Relaxed structures: Rb4HCl3

Films of Rb4HCl3 with (110) faces were cut to different thicknesses. Each has the bulk's composition, and bare surfaces. Indices refer to the conventional cell of the ordered crystal (P4/mmm). On the cubic axes of the simpler crystal in which H and Cl aren't told apart, (110) is of the type {100}. The in-plane lattice was held at the bulk's, and all atoms relaxed.

The (110) surface of Rb4HCl3 (P4/mmm), 16.1 Å film, relaxed in PBEsol (GPAW):
40
Lattice="12.8135 0 0 0 6.454 0 0 0 25.9189" pbc="T T F"
Cl 0 0 6.418
Rb 3.366 0 6.484
Rb 9.448 0 6.484
Rb 0 3.227 6.45
Cl 3.255 3.227 6.463
Cl 9.558 3.227 6.463
H 6.407 0 6.922
Rb 6.407 3.227 6.91
Rb 0 0 9.674
Cl 3.224 0 9.711
Cl 9.589 0 9.711
Cl 0 3.227 9.687
Rb 3.296 3.227 9.717
Rb 9.517 3.227 9.717
H 6.407 3.227 9.841
Rb 6.407 0 9.868
Cl 0 0 12.959
Rb 3.306 0 12.959
H 6.407 0 12.959
Rb 9.508 0 12.959
Rb 0 3.227 12.959
Cl 3.227 3.227 12.959
Rb 6.407 3.227 12.959
Cl 9.586 3.227 12.959
Rb 6.407 0 16.05
H 6.407 3.227 16.078
Rb 0 0 16.245
Cl 3.224 0 16.208
Cl 9.589 0 16.208
Cl 0 3.227 16.232
Rb 3.296 3.227 16.202
Rb 9.517 3.227 16.202
H 6.407 0 18.996
Rb 6.407 3.227 19.008
Rb 3.366 0 19.435
Rb 9.448 0 19.435
Cl 0 0 19.5
Rb 0 3.227 19.469
Cl 3.255 3.227 19.456
Cl 9.558 3.227 19.456
